Relaxed structures from a DFT study of the Σ53 (6-41)[11-2] symmetric tilt grain boundary in fcc Rh

They can include metastable forms and reference structures, such as a clean host or a free molecule. Learned potentials proposed many of the starting structures, and made any amorphous part.

One form of the boundary (Rh90), relaxed in r2SCAN:
90
Lattice="4.6548 0 0 -1.5516 11.2958 0 0 0 24.0939" pbc="T T T"
Rh 2.715 5.648 0.155
Rh 1.951 1.059 0.419
Rh -0.39 7.807 0.583
Rh 3.492 3.176 1.027
Rh 1.144 9.93 1.203
Rh 0.401 5.314 1.474
Rh 4.27 0.755 1.719
Rh 1.936 7.497 1.852
Rh 1.165 2.853 2.342
Rh -1.188 9.608 2.524
Rh 2.74 4.984 2.775
Rh 1.935 0.454 3.04
Rh -0.388 7.191 3.131
Rh 3.486 2.528 3.683
Rh 1.13 9.262 3.84
Rh 0.434 4.62 4.109
Rh 4.264 0.125 4.29
Rh 1.944 6.869 4.356
Rh 1.137 2.223 5.111
Rh 3.413 8.965 5.25
Rh 2.773 4.289 5.522
Rh -0.411 6.516 5.574
Rh 0.364 11.05 5.559
Rh 0.445 4.289 6.835
Rh 1.917 6.516 6.783
Rh 2.691 11.05 6.798
Rh 1.086 8.965 7.107
Rh 3.464 2.223 7.247
Rh -0.383 6.869 8.001
Rh 1.936 0.125 8.068
Rh 2.761 4.62 8.248
Rh -1.198 9.262 8.518
Rh 1.159 2.528 8.674
Rh 1.939 7.191 9.227
Rh 4.263 0.454 9.317
Rh 0.413 4.984 9.582
Rh 1.139 9.608 9.833
Rh 3.492 2.853 10.015
Rh -0.392 7.497 10.505
Rh 1.942 0.755 10.638
Rh 2.728 5.314 10.883
Rh -1.184 9.93 11.154
Rh 1.164 3.176 11.33
Rh 1.937 7.807 11.774
Rh 4.278 1.059 11.939
Rh 0.388 5.648 12.202
Rh 1.152 10.236 12.466
Rh 3.493 3.489 12.63
Rh -0.389 8.119 13.074
Rh 1.959 1.366 13.25
Rh 2.702 5.982 13.521
Rh -1.166 10.541 13.766
Rh 1.167 3.799 13.899
Rh 1.938 8.443 14.389
Rh 4.291 1.688 14.571
Rh 0.363 6.312 14.822
Rh 1.168 10.842 15.087
Rh 3.492 4.105 15.178
Rh -0.383 8.768 15.73
Rh 1.973 2.034 15.886
Rh 2.67 6.675 16.156
Rh -1.16 11.171 16.337
Rh 1.159 4.427 16.403
Rh 1.966 9.073 17.158
Rh -0.31 2.33 17.297
Rh 2.74 0.245 17.606
Rh 3.514 4.779 17.621
Rh 0.33 7.007 17.569
Rh 0.412 0.245 18.845
Rh 1.186 4.779 18.83
Rh 2.658 7.007 18.882
Rh 2.018 2.33 19.154
Rh -0.361 9.073 19.294
Rh 3.486 4.427 20.048
Rh 1.167 11.171 20.115
Rh 0.342 6.675 20.295
Rh 4.301 2.034 20.565
Rh 1.945 8.768 20.721
Rh 1.164 4.105 21.274
Rh -1.16 10.842 21.364
Rh 2.69 6.312 21.629
Rh 1.964 1.688 21.88
Rh -0.389 8.443 22.062
Rh 3.495 3.799 22.552
Rh 1.161 10.541 22.685
Rh 0.375 5.982 22.93
Rh 4.287 1.366 23.201
Rh 1.939 8.119 23.377
Rh 1.166 3.489 23.821
Rh -1.175 10.236 23.986

One form of the boundary (Rh90), relaxed in r2SCAN:
90
Lattice="4.6548 0 0 -1.5516 11.2958 0 0 0 24.1121" pbc="T T T"
Rh 0.781 4.274 0.05
Rh 3.1 10.979 0.375
Rh 2.313 6.404 0.663
Rh 1.556 1.806 0.883
Rh -0.776 8.534 1.181
Rh 3.119 3.954 1.313
Rh 0.781 10.658 1.672
Rh -0.009 6.075 1.986
Rh 3.886 1.471 2.198
Rh 1.531 8.216 2.544
Rh 0.781 3.651 2.607
Rh 3.104 10.379 2.926
Rh 2.319 5.695 3.194
Rh 1.583 1.176 3.545
Rh 3.102 3.305 3.84
Rh -0.782 7.894 3.796
Rh 3.881 0.917 5.09
Rh 0.757 3.139 5.09
Rh -0.532 5.469 5.09
Rh 1.455 7.101 5.09
Rh 2.045 9.51 5.09
Rh -0.157 10.345 5.09
Rh 3.102 3.305 6.34
Rh -0.782 7.894 6.385
Rh 1.583 1.176 6.635
Rh 2.319 5.695 6.986
Rh 3.104 10.379 7.254
Rh 0.781 3.651 7.574
Rh 1.531 8.216 7.636
Rh 3.886 1.471 7.983
Rh -0.009 6.075 8.195
Rh 0.781 10.658 8.508
Rh 3.119 3.954 8.868
Rh -0.776 8.534 8.999
Rh 1.556 1.806 9.298
Rh 2.313 6.404 9.517
Rh 3.1 10.979 9.806
Rh 0.781 4.274 10.13
Rh 1.553 8.84 10.309
Rh 3.888 2.119 10.621
Rh -0.006 6.712 10.817
Rh 2.327 0 11.118
Rh 3.109 4.583 11.42
Rh -0.784 9.177 11.615
Rh 1.551 2.456 11.928
Rh 2.322 7.022 12.107
Rh 0.004 0.317 12.431
Rh 0.79 4.892 12.719
Rh 1.548 9.49 12.939
Rh 3.879 2.761 13.237
Rh -0.016 7.342 13.369
Rh 2.323 0.638 13.728
Rh 3.112 5.22 14.042
Rh -0.782 9.825 14.254
Rh 1.573 3.08 14.6
Rh 2.322 7.645 14.663
Rh -0.001 0.917 14.983
Rh 0.784 5.6 15.25
Rh 1.52 10.12 15.601
Rh 3.885 3.402 15.852
Rh 0.001 7.991 15.896
Rh 3.26 0.951 17.146
Rh 1.058 1.786 17.146
Rh 1.648 4.195 17.146
Rh 3.635 5.827 17.146
Rh 2.346 8.156 17.146
Rh -0.778 10.378 17.146
Rh 3.885 3.402 18.441
Rh 0.001 7.991 18.396
Rh 1.52 10.12 18.691
Rh 0.784 5.6 19.042
Rh -0.001 0.917 19.31
Rh 2.322 7.645 19.63
Rh 1.573 3.08 19.692
Rh -0.782 9.825 20.039
Rh 3.112 5.22 20.251
Rh 2.323 0.638 20.564
Rh -0.016 7.342 20.924
Rh 3.879 2.761 21.055
Rh 1.548 9.49 21.354
Rh 0.79 4.892 21.573
Rh 0.004 0.317 21.862
Rh 2.322 7.022 22.186
Rh 1.551 2.456 22.365
Rh -0.784 9.177 22.678
Rh 3.109 4.583 22.873
Rh 2.327 0 23.174
Rh -0.006 6.712 23.476
Rh 3.888 2.119 23.671
Rh 1.553 8.84 23.984

One form of the boundary (Rh178), relaxed in r2SCAN:
178
Lattice="9.3096 0 0 -1.5516 11.2958 0 0 0 23.878" pbc="T T T"
Rh 5.459 5.242 0.092
Rh 0.794 5.254 0.12
Rh -0.013 0.666 0.426
Rh 4.652 0.663 0.418
Rh 6.969 7.349 0.797
Rh 2.316 7.352 0.81
Rh 6.22 2.778 0.939
Rh 1.554 2.781 0.953
Rh -0.791 9.518 1.212
Rh 3.862 9.514 1.21
Rh 3.128 4.914 1.435
Rh 7.78 4.915 1.42
Rh 6.973 0.338 1.728
Rh 2.338 0.339 1.751
Rh -0.009 7.041 2.083
Rh 4.653 7.033 2.068
Rh 3.89 2.475 2.244
Rh 8.538 2.467 2.255
Rh 1.536 9.196 2.536
Rh 6.19 9.194 2.527
Rh 0.785 4.603 2.736
Rh 5.441 4.606 2.739
Rh 0.001 0.019 3.057
Rh 4.655 0.017 3.051
Rh 2.312 6.729 3.359
Rh 6.974 6.726 3.353
Rh 1.564 2.143 3.562
Rh 6.223 2.141 3.551
Rh -0.785 8.869 3.843
Rh 3.868 8.86 3.85
Rh 3.107 4.299 4.027
Rh 7.768 4.295 4.025
Rh 5.425 10.996 4.341
Rh 0.782 10.997 4.363
Rh -0.032 6.431 4.686
Rh 4.633 6.42 4.656
Rh 3.899 1.817 4.879
Rh 8.548 1.828 4.883
Rh 6.192 8.556 5.138
Rh 1.543 8.551 5.16
Rh 0.788 3.995 5.296
Rh 5.444 3.979 5.289
Rh 3.112 10.666 5.671
Rh 7.772 10.681 5.669
Rh 2.306 6.087 5.993
Rh 6.958 6.094 5.978
Rh 1.578 1.488 6.183
Rh 6.23 1.483 6.187
Rh 3.853 8.248 6.493
Rh -0.811 8.251 6.489
Rh 3.111 3.672 6.571
Rh 7.768 3.682 6.573
Rh 5.488 10.41 6.92
Rh 0.739 10.365 6.966
Rh 4.648 5.707 7.227
Rh -0.062 5.763 7.302
Rh 3.935 1.119 7.553
Rh 8.594 1.161 7.567
Rh 1.525 7.892 7.739
Rh 6.162 7.903 7.734
Rh 0.784 3.343 7.787
Rh 5.439 3.331 7.792
Rh 7.737 10.052 8.435
Rh 6.781 5.526 8.946
Rh 1.636 0.823 9.009
Rh 6.239 0.982 9.018
Rh 3.09 3.098 9.018
Rh 7.758 3.097 9.035
Rh 1.931 5.458 9.039
Rh 3.773 7.265 9.019
Rh -0.835 7.586 9.026
Rh 4.5 9.651 9.025
Rh 2.139 10.151 9.029
Rh 8.636 0.981 10.344
Rh 0.774 3.277 10.251
Rh 5.443 3.298 10.251
Rh 1.509 7.872 10.3
Rh 6.175 7.865 10.301
Rh 3.93 1.107 10.48
Rh -0.083 5.72 10.732
Rh 4.663 5.685 10.797
Rh 0.709 10.326 11.067
Rh 5.506 10.345 11.132
Rh 3.116 3.645 11.465
Rh 7.774 3.625 11.481
Rh 3.86 8.219 11.537
Rh -0.807 8.201 11.568
Rh 1.563 1.434 11.845
Rh 6.249 1.432 11.829
Rh 2.299 6.054 12.031
Rh 6.964 6.042 12.059
Rh 3.106 10.633 12.357
Rh 7.771 10.63 12.365
Rh 0.789 3.946 12.736
Rh 5.442 3.944 12.749
Rh 1.538 8.518 12.878
Rh 6.204 8.515 12.892
Rh 3.896 1.782 13.149
Rh 8.548 1.778 13.151
Rh -0.022 6.381 13.359
Rh 4.63 6.382 13.374
Rh 0.785 10.957 13.667
Rh 5.42 10.957 13.69
Rh 3.105 4.263 14.007
Rh 7.767 4.255 14.022
Rh -0.78 8.829 14.194
Rh 3.868 8.821 14.183
Rh 1.568 2.101 14.466
Rh 6.222 2.1 14.475
Rh 2.317 6.69 14.678
Rh 6.973 6.693 14.675
Rh 3.103 11.279 14.99
Rh 7.757 11.277 14.996
Rh 0.784 4.57 15.292
Rh 5.446 4.567 15.298
Rh 1.535 9.154 15.49
Rh 6.194 9.153 15.501
Rh 3.89 2.436 15.789
Rh 8.543 2.427 15.782
Rh -0.01 7.001 15.964
Rh 4.651 6.997 15.966
Rh 2.333 0.3 16.28
Rh 6.976 0.299 16.302
Rh 3.125 4.876 16.595
Rh 7.79 4.865 16.625
Rh -0.79 9.468 16.822
Rh 3.859 9.479 16.818
Rh 1.566 2.739 17.077
Rh 6.215 2.745 17.099
Rh 2.314 7.317 17.228
Rh 6.97 7.301 17.235
Rh -0.014 0.614 17.608
Rh 4.646 0.63 17.61
Rh 0.8 5.202 17.917
Rh 5.452 5.208 17.932
Rh 1.528 9.813 18.126
Rh 6.18 9.808 18.122
Rh 3.905 3.048 18.432
Rh 8.569 3.045 18.428
Rh -0.01 7.614 18.512
Rh 4.647 7.624 18.51
Rh 2.27 0.886 18.859
Rh 7.019 0.931 18.905
Rh 7.82 5.533 19.241
Rh 3.11 5.589 19.166
Rh -0.836 10.135 19.506
Rh 3.823 10.177 19.492
Rh 1.596 3.393 19.673
Rh 6.233 3.403 19.678
Rh 2.319 7.965 19.731
Rh 6.974 7.953 19.726
Rh 0.021 1.244 20.374
Rh 0.977 5.77 20.885
Rh 6.122 10.472 20.948
Rh 5.619 1.145 20.968
Rh 3.258 1.645 20.964
Rh 8.593 3.709 20.965
Rh 3.985 4.031 20.958
Rh 5.827 5.838 20.978
Rh 0 8.198 20.974
Rh 4.668 8.198 20.957
Rh 1.519 10.314 20.957
Rh 1.583 3.431 22.24
Rh 6.249 3.424 22.239
Rh 2.315 7.998 22.19
Rh 6.984 8.019 22.19
Rh -0.878 10.314 22.283
Rh 3.828 10.188 22.419
Rh 3.094 5.611 22.736
Rh 7.841 5.576 22.671
Rh 7.049 0.969 23.006
Rh 2.252 0.951 23.071
Rh -0.016 7.67 23.42
Rh 4.642 7.651 23.404
Rh 3.898 3.076 23.476
Rh 8.565 3.094 23.507
Rh 1.509 9.864 23.768
Rh 6.195 9.862 23.784

One form of the boundary (Rh176), relaxed in r2SCAN:
176
Lattice="9.3096 0 0 -1.5516 11.2958 0 0 0 23.6339" pbc="T T T"
Rh 2.708 5.815 0.136
Rh 7.375 5.81 0.105
Rh 1.924 1.242 0.371
Rh 6.591 1.235 0.358
Rh -0.383 7.937 0.642
Rh 4.277 7.943 0.586
Rh 8.141 3.359 0.913
Rh 3.481 3.353 0.968
Rh 1.167 10.06 1.197
Rh 5.834 10.054 1.184
Rh 0.383 5.486 1.45
Rh 5.05 5.481 1.418
Rh 4.264 0.914 1.658
Rh 8.914 0.923 1.656
Rh 1.944 7.628 1.918
Rh 6.603 7.625 1.917
Rh 1.146 3.044 2.249
Rh 5.807 3.024 2.242
Rh -1.156 9.731 2.524
Rh 3.493 9.749 2.498
Rh 2.702 5.174 2.752
Rh 7.381 5.169 2.751
Rh 1.938 0.599 2.935
Rh 6.601 0.598 2.93
Rh 4.284 7.333 3.139
Rh -0.377 7.297 3.252
Rh 3.473 2.705 3.581
Rh 8.137 2.721 3.569
Rh 1.167 9.4 3.829
Rh 5.836 9.402 3.818
Rh 5.055 4.799 4.015
Rh 0.365 4.876 4.114
Rh 4.271 0.294 4.205
Rh 8.916 0.303 4.221
Rh 1.953 7.027 4.513
Rh 6.603 6.977 4.516
Rh 1.167 2.347 4.845
Rh 5.77 2.385 4.899
Rh -1.124 9.028 5.197
Rh 3.517 9.088 5.201
Rh 2.674 4.516 5.376
Rh 7.356 4.507 5.388
Rh 0.379 11.254 5.449
Rh 5.038 11.251 5.443
Rh 4.27 6.639 5.554
Rh 7.728 2.091 6.686
Rh 3.209 2.176 6.686
Rh 0.309 3.886 6.686
Rh 4.998 4.214 6.686
Rh 0.963 6.31 6.686
Rh 7.904 6.79 6.686
Rh 5.858 8.724 6.686
Rh 1.174 8.932 6.686
Rh 7.335 10.996 6.686
Rh 2.703 11.063 6.686
Rh 4.27 6.639 7.817
Rh 0.379 11.254 7.923
Rh 5.038 11.251 7.929
Rh 2.674 4.516 7.995
Rh 7.356 4.507 7.984
Rh -1.124 9.028 8.175
Rh 3.517 9.088 8.17
Rh 1.167 2.347 8.527
Rh 5.77 2.385 8.472
Rh 1.953 7.027 8.859
Rh 6.603 6.977 8.856
Rh 4.271 0.294 9.166
Rh 8.916 0.303 9.151
Rh 0.365 4.876 9.258
Rh 5.055 4.799 9.357
Rh 1.167 9.4 9.543
Rh 5.836 9.402 9.554
Rh 3.473 2.705 9.79
Rh 8.137 2.721 9.803
Rh -0.377 7.297 10.12
Rh 4.284 7.333 10.233
Rh 1.938 0.599 10.437
Rh 6.601 0.598 10.442
Rh 2.702 5.174 10.62
Rh 7.381 5.169 10.62
Rh -1.156 9.731 10.848
Rh 3.493 9.749 10.874
Rh 1.146 3.044 11.123
Rh 5.807 3.024 11.129
Rh 1.944 7.628 11.454
Rh 6.603 7.625 11.455
Rh 4.264 0.914 11.713
Rh 8.914 0.923 11.715
Rh 0.383 5.486 11.922
Rh 5.05 5.481 11.953
Rh 1.167 10.06 12.175
Rh 5.834 10.054 12.188
Rh 3.481 3.353 12.403
Rh 8.141 3.359 12.459
Rh -0.383 7.937 12.73
Rh 4.277 7.943 12.785
Rh 1.924 1.242 13.001
Rh 6.591 1.235 13.014
Rh 2.708 5.815 13.235
Rh 7.375 5.81 13.267
Rh -1.156 10.373 13.473
Rh 3.494 10.382 13.475
Rh 1.155 3.671 13.734
Rh 5.814 3.668 13.735
Rh 1.951 8.272 14.059
Rh 6.612 8.252 14.066
Rh 4.264 1.547 14.315
Rh 8.914 1.564 14.34
Rh 0.377 6.127 14.568
Rh 5.056 6.121 14.569
Rh 1.157 10.698 14.747
Rh 5.82 10.697 14.752
Rh 3.474 3.963 14.956
Rh 8.135 3.999 15.069
Rh -0.379 8.575 15.386
Rh 4.285 8.59 15.398
Rh 1.922 1.894 15.635
Rh 6.591 1.895 15.646
Rh 2.703 6.497 15.832
Rh 7.393 6.42 15.931
Rh -1.158 10.993 16.038
Rh 3.487 11.002 16.022
Rh 1.155 4.319 16.333
Rh 5.805 4.269 16.33
Rh 1.988 8.91 16.716
Rh 6.591 8.948 16.662
Rh 4.241 2.207 17.018
Rh 8.882 2.268 17.014
Rh 0.402 6.789 17.205
Rh 5.084 6.78 17.193
Rh 2.72 0.045 17.26
Rh 7.379 0.042 17.266
Rh 3.488 4.657 17.371
Rh 5.055 0.233 18.503
Rh 0.423 0.3 18.503
Rh 6.584 2.363 18.503
Rh 1.9 2.572 18.503
Rh -0.146 4.506 18.503
Rh 6.795 4.986 18.503
Rh 2.76 7.082 18.503
Rh 7.449 7.409 18.503
Rh 4.549 9.12 18.503
Rh 0.03 9.205 18.503
Rh 3.488 4.657 19.634
Rh 2.72 0.045 19.746
Rh 7.379 0.042 19.74
Rh 0.402 6.789 19.801
Rh 5.084 6.78 19.812
Rh 4.241 2.207 19.987
Rh 8.882 2.268 19.992
Rh 1.988 8.91 20.289
Rh 6.591 8.948 20.344
Rh 1.155 4.319 20.673
Rh 5.805 4.269 20.676
Rh -1.158 10.993 20.968
Rh 3.487 11.002 20.983
Rh 7.393 6.42 21.075
Rh 2.703 6.497 21.174
Rh 1.922 1.894 21.371
Rh 6.591 1.895 21.36
Rh -0.379 8.575 21.62
Rh 4.285 8.59 21.607
Rh 8.135 3.999 21.937
Rh 3.474 3.963 22.05
Rh 1.157 10.698 22.259
Rh 5.82 10.697 22.254
Rh 0.377 6.127 22.437
Rh 5.056 6.121 22.437
Rh 4.264 1.547 22.691
Rh 8.914 1.564 22.665
Rh 1.951 8.272 22.946
Rh 6.612 8.252 22.94
Rh 1.155 3.671 23.271
Rh 5.814 3.668 23.271
Rh -1.156 10.373 23.532
Rh 3.494 10.382 23.53

The cleaved cell (Rh90, net moment 8.2 μB), relaxed in r2SCAN:
90
Lattice="4.6548 0 0 -1.5516 11.2958 0 0 0 37.0939" pbc="T T F"
Rh 1.915 6.511 6.955
Rh 2.686 11.063 7.187
Rh 0.379 4.407 7.41
Rh 1.174 8.947 7.653
Rh 3.513 2.214 7.867
Rh -0.402 6.839 8.097
Rh 1.924 0.102 8.322
Rh 2.718 4.648 8.574
Rh -1.154 9.247 8.853
Rh 1.174 2.538 9.056
Rh 1.946 7.152 9.435
Rh 4.276 0.438 9.656
Rh 0.386 5.024 9.922
Rh 1.162 9.61 10.191
Rh 3.493 2.887 10.397
Rh -0.391 7.488 10.746
Rh 1.946 0.756 10.964
Rh 2.711 5.34 11.222
Rh -1.164 9.929 11.479
Rh 1.166 3.195 11.68
Rh 1.936 7.795 12.023
Rh 4.275 1.057 12.252
Rh 0.374 5.648 12.508
Rh 1.162 10.225 12.786
Rh 3.496 3.486 12.974
Rh -0.386 8.095 13.339
Rh 1.953 1.361 13.554
Rh 2.691 5.978 13.828
Rh -1.164 10.533 14.08
Rh 1.167 3.799 14.234
Rh 1.939 8.43 14.674
Rh 4.285 1.687 14.895
Rh 0.354 6.314 15.144
Rh 1.171 10.836 15.407
Rh 3.492 4.107 15.513
Rh -0.386 8.762 16.008
Rh 1.964 2.034 16.199
Rh 2.661 6.68 16.466
Rh 1.16 4.43 16.728
Rh -1.157 11.169 16.653
Rh 1.963 9.078 17.436
Rh -0.319 2.341 17.615
Rh 2.739 0.249 17.925
Rh 3.518 4.8 17.944
Rh 0.319 7.031 17.89
Rh 1.19 4.8 19.15
Rh 0.412 0.249 19.168
Rh 2.647 7.031 19.204
Rh 2.009 2.341 19.479
Rh -0.365 9.078 19.658
Rh 3.488 4.43 20.366
Rh 1.17 11.169 20.441
Rh 0.334 6.68 20.628
Rh 4.292 2.034 20.895
Rh 1.941 8.762 21.085
Rh 1.164 4.107 21.581
Rh -1.157 10.836 21.687
Rh 2.682 6.314 21.949
Rh 1.958 1.687 22.199
Rh -0.389 8.43 22.42
Rh 3.494 3.799 22.86
Rh 1.163 10.533 23.014
Rh 0.363 5.978 23.265
Rh 4.28 1.361 23.54
Rh 1.941 8.095 23.755
Rh 1.168 3.486 24.12
Rh -1.165 10.225 24.308
Rh 2.702 5.648 24.586
Rh 1.947 1.057 24.841
Rh -0.391 7.795 25.071
Rh 3.493 3.195 25.414
Rh 1.163 9.929 25.615
Rh 0.384 5.34 25.872
Rh 4.273 0.756 26.13
Rh 1.937 7.488 26.348
Rh 1.165 2.887 26.697
Rh -1.165 9.61 26.903
Rh 2.713 5.024 27.172
Rh 1.949 0.438 27.438
Rh -0.382 7.152 27.659
Rh 3.502 2.538 28.038
Rh 1.173 9.247 28.241
Rh 0.391 4.648 28.52
Rh 4.252 0.102 28.772
Rh 1.925 6.839 28.997
Rh 1.186 2.214 29.227
Rh -1.154 8.947 29.441
Rh 2.706 4.407 29.684
Rh 0.358 11.063 29.907
Rh -0.413 6.511 30.139
